Relaxed structures: Pnma ZrGe(010) on Cmcm TlI(010)

2 cells of ZrGe(010) on 3 of TlI(010), with [001] along [001]; the film is strained by −2.7% and −3.4% in the plane and +3.3% along its normal. The learned potential PET-MAD placed the film on the substrate, for up to three pairs of terminations. DFT then relaxed up to 6 Å on each side of the interface, with the rest of the substrate held and the rest of the film rigid, and the same atoms of each slab alone.

The interface (24 Ge, 18 I, 18 Tl and 24 Zr atoms), relaxed in r2SCAN+rVV10:
84
Lattice="0 5.2152 0 -13.7779 0 0 0 0 43.2" pbc="T T F"
Tl -11.484 3.899 6.998
Tl -6.891 3.899 6.998
Tl -2.299 3.899 6.998
I -9.191 1.3 7.357
I -4.598 1.3 7.357
I -0.006 1.3 7.357
I -11.475 3.916 10.309
I -6.882 3.916 10.309
I -2.289 3.916 10.309
Tl -9.184 1.306 10.671
Tl -4.592 1.306 10.671
Tl 0.001 1.306 10.671
Tl -9.185 3.911 13.41
Tl -4.593 3.911 13.41
Tl 0 3.911 13.41
I -11.482 1.304 13.809
I -6.889 1.304 13.809
I -2.296 1.304 13.809
I -9.185 3.911 16.731
I -4.593 3.911 16.731
I 0 3.911 16.731
Tl -11.482 1.304 17.13
Tl -6.889 1.304 17.13
Tl -2.296 1.304 17.13
Tl -2.217 3.912 19.826
Tl -11.39 3.928 19.872
I -9.174 1.337 20.04
I -4.561 1.302 20.029
Tl -6.864 3.919 20.077
I -13.708 1.295 20.191
Tl -2.366 1.252 23.014
Tl -6.843 1.35 23.08
I -9.041 4.017 23.208
I -4.607 3.914 23.314
Tl -11.443 1.194 23.458
I -0.209 3.672 23.633
Ge -6.319 0.741 26.015
Ge -2.795 1.845 26.038
Ge -13.18 0.75 26.134
Ge -9.819 1.896 26.059
Zr -5.32 3.296 26.148
Zr -1.85 4.5 26.134
Zr -8.832 4.556 26.149
Zr -12.325 3.306 26.213
Zr -4.412 0.699 28.085
Zr -7.87 1.921 28.092
Ge -10.358 3.377 28.121
Ge -3.45 3.393 28.1
Ge -6.909 4.435 28.095
Zr -11.291 0.682 28.182
Zr -0.956 1.935 28.159
Ge -0.029 4.469 28.163
Ge -13.195 0.801 30.147
Ge -6.309 0.809 30.102
Ge -9.735 1.826 30.133
Ge -2.876 1.815 30.117
Zr -12.256 3.311 30.127
Zr -5.368 3.322 30.109
Zr -8.805 4.524 30.113
Zr -1.937 4.518 30.13
Zr -11.297 0.699 32.125
Zr -4.408 0.699 32.125
Zr -7.85 1.92 32.125
Zr -0.961 1.92 32.125
Ge -10.37 3.408 32.134
Ge -3.481 3.408 32.134
Ge -6.923 4.426 32.138
Ge -0.034 4.426 32.138
Ge -13.208 0.771 34.107
Ge -6.319 0.771 34.107
Ge -9.761 1.848 34.105
Ge -2.873 1.848 34.105
Zr -12.268 3.292 34.134
Zr -5.38 3.292 34.134
Zr -8.827 4.541 34.13
Zr -1.938 4.541 34.13
Zr -11.266 0.593 35.962
Zr -4.377 0.593 35.962
Zr -7.822 2.027 35.966
Zr -0.933 2.027 35.966
Ge -10.339 3.204 36.229
Ge -3.45 3.204 36.229
Ge -6.896 4.63 36.228
Ge -0.007 4.63 36.228

The strained slab of Pnma ZrGe(010) alone (24 Ge and 24 Zr atoms), relaxed in r2SCAN+rVV10:
48
Lattice="0 5.2152 0 -13.7779 0 0 0 0 24" pbc="T T F"
Ge -13.201 0.61 6.885
Ge -6.312 0.61 6.885
Ge -9.756 2.021 6.886
Ge -2.867 2.02 6.886
Zr -12.299 3.21 7.152
Zr -5.41 3.21 7.152
Zr -8.854 4.636 7.152
Zr -1.965 4.636 7.152
Zr -11.302 0.69 8.97
Zr -4.413 0.69 8.97
Zr -7.857 1.94 8.97
Zr -0.968 1.94 8.97
Ge -10.37 3.389 9.018
Ge -3.481 3.389 9.018
Ge -6.926 4.456 9.018
Ge -0.037 4.456 9.018
Ge -13.2 0.803 10.986
Ge -6.311 0.803 10.986
Ge -9.755 1.825 10.986
Ge -2.866 1.825 10.986
Zr -12.273 3.314 10.996
Zr -5.384 3.314 10.996
Zr -8.827 4.529 10.997
Zr -1.938 4.529 10.997
Zr -11.302 0.703 12.989
Zr -4.413 0.703 12.989
Zr -7.855 1.924 12.989
Zr -0.966 1.924 12.989
Ge -10.375 3.412 12.998
Ge -3.486 3.412 12.998
Ge -6.929 4.431 13.003
Ge -0.04 4.431 13.003
Ge -13.214 0.775 14.971
Ge -6.325 0.775 14.971
Ge -9.767 1.853 14.969
Ge -2.878 1.853 14.969
Zr -12.274 3.296 14.998
Zr -5.385 3.296 14.998
Zr -8.833 4.545 14.994
Zr -1.944 4.545 14.994
Zr -11.272 0.598 16.827
Zr -4.383 0.598 16.827
Zr -7.828 2.032 16.831
Zr -0.939 2.032 16.831
Ge -10.344 3.209 17.094
Ge -3.455 3.209 17.094
Ge -6.901 4.635 17.093
Ge -0.012 4.635 17.093

The interface (24 Ge, 18 I, 18 Tl and 24 Zr atoms), relaxed in r2SCAN+rVV10:
84
Lattice="0 5.2152 0 -13.7779 0 0 0 0 44.8" pbc="T T F"
Tl -11.484 3.899 6.897
Tl -6.891 3.899 6.897
Tl -2.299 3.899 6.897
I -9.191 1.3 7.256
I -4.598 1.3 7.256
I -0.006 1.3 7.256
I -11.475 3.916 10.208
I -6.882 3.916 10.208
I -2.289 3.916 10.208
Tl -9.184 1.306 10.57
Tl -4.592 1.306 10.57
Tl 0.001 1.306 10.57
Tl -9.185 3.911 13.309
Tl -4.593 3.911 13.309
Tl 0 3.911 13.309
I -11.482 1.304 13.707
I -6.889 1.304 13.707
I -2.296 1.304 13.707
I -9.185 3.911 16.63
I -4.593 3.911 16.63
I 0 3.911 16.63
Tl -11.482 1.304 17.029
Tl -6.889 1.304 17.029
Tl -2.296 1.304 17.029
Tl -11.535 3.909 19.618
Tl -6.851 3.917 19.824
I -13.772 1.299 19.995
Tl -2.307 3.914 19.995
I -9.257 1.302 20.063
I -4.599 1.312 20.061
Tl -7.021 1.338 22.841
Tl -11.762 1.281 23.186
I -0.632 3.859 23.178
I -4.947 3.957 23.437
I -9.177 3.944 23.779
Tl -3.096 1.16 25.05
Ge -13.055 1.443 25.901
Ge -6.205 1.451 25.928
Zr -7.024 4.001 25.914
Zr -0.121 4.005 26.024
Ge -9.016 4.075 27.728
Ge -2.176 4.09 27.694
Ge -12.213 5.201 27.749
Ge -5.357 5.163 27.734
Zr -8.02 1.382 27.993
Zr -1.121 1.401 27.955
Zr -4.613 2.629 27.973
Zr -11.473 2.656 27.967
Zr -0.183 4.027 29.829
Zr -3.612 5.207 29.847
Zr -10.493 0.002 29.864
Ge -13.007 1.496 29.889
Ge -6.121 1.477 29.903
Ge -9.554 2.533 29.885
Ge -2.667 2.522 29.881
Zr -7.059 4.01 29.853
Zr -8.014 1.38 31.874
Zr -1.125 1.38 31.874
Zr -11.456 2.595 31.873
Zr -4.567 2.595 31.873
Ge -8.948 4.085 31.872
Ge -2.059 4.085 31.872
Ge -12.386 5.113 31.874
Ge -5.497 5.113 31.874
Ge -9.568 2.522 33.844
Ge -2.679 2.522 33.844
Ge -12.989 1.443 33.852
Ge -6.1 1.443 33.852
Zr -7.032 3.967 33.862
Zr -0.143 3.967 33.862
Zr -10.497 5.201 33.915
Zr -3.608 5.201 33.915
Zr -11.479 2.637 35.748
Zr -4.59 2.637 35.748
Zr -8.048 1.37 35.766
Zr -1.159 1.37 35.766
Ge -8.732 4.013 35.997
Ge -1.843 4.013 35.997
Ge -12.538 5.155 36.042
Ge -5.649 5.155 36.042
Zr -10.42 0.046 37.584
Zr -3.531 0.046 37.584
Ge -9.638 2.619 37.891
Ge -2.749 2.619 37.891

The strained slab of Pnma ZrGe(010) alone (24 Ge and 24 Zr atoms), relaxed in r2SCAN+rVV10:
48
Lattice="0 5.2152 0 -13.7779 0 0 0 0 25.6" pbc="T T F"
Ge -13.123 1.431 6.768
Ge -6.234 1.431 6.768
Zr -7.025 3.997 7.032
Zr -0.136 3.997 7.032
Ge -12.244 0.01 8.672
Ge -5.355 0.01 8.672
Ge -9.082 4.111 8.653
Ge -2.193 4.111 8.653
Zr -8.029 1.415 8.903
Zr -1.14 1.415 8.903
Zr -11.529 2.669 8.869
Zr -4.64 2.669 8.869
Zr -10.528 0.013 10.795
Zr -3.639 0.013 10.795
Ge -13.027 1.501 10.822
Ge -6.138 1.501 10.822
Ge -9.589 2.542 10.798
Ge -2.7 2.542 10.798
Zr -7.086 4.035 10.778
Zr -0.197 4.035 10.778
Zr -8.041 1.402 12.802
Zr -1.152 1.402 12.802
Zr -11.483 2.616 12.801
Zr -4.594 2.616 12.801
Ge -8.975 4.106 12.8
Ge -2.086 4.106 12.8
Ge -12.413 5.135 12.802
Ge -5.524 5.135 12.802
Zr -10.524 0.007 14.843
Zr -3.635 0.007 14.843
Ge -13.016 1.465 14.779
Ge -6.127 1.465 14.779
Ge -9.595 2.543 14.772
Ge -2.707 2.543 14.772
Zr -7.059 3.989 14.79
Zr -0.17 3.989 14.79
Zr -8.075 1.392 16.694
Zr -1.187 1.392 16.694
Zr -11.506 2.658 16.675
Zr -4.617 2.658 16.675
Ge -8.759 4.034 16.925
Ge -1.871 4.034 16.925
Ge -12.565 5.176 16.97
Ge -5.676 5.176 16.97
Zr -10.448 0.067 18.512
Zr -3.559 0.067 18.512
Ge -9.665 2.64 18.819
Ge -2.776 2.64 18.819
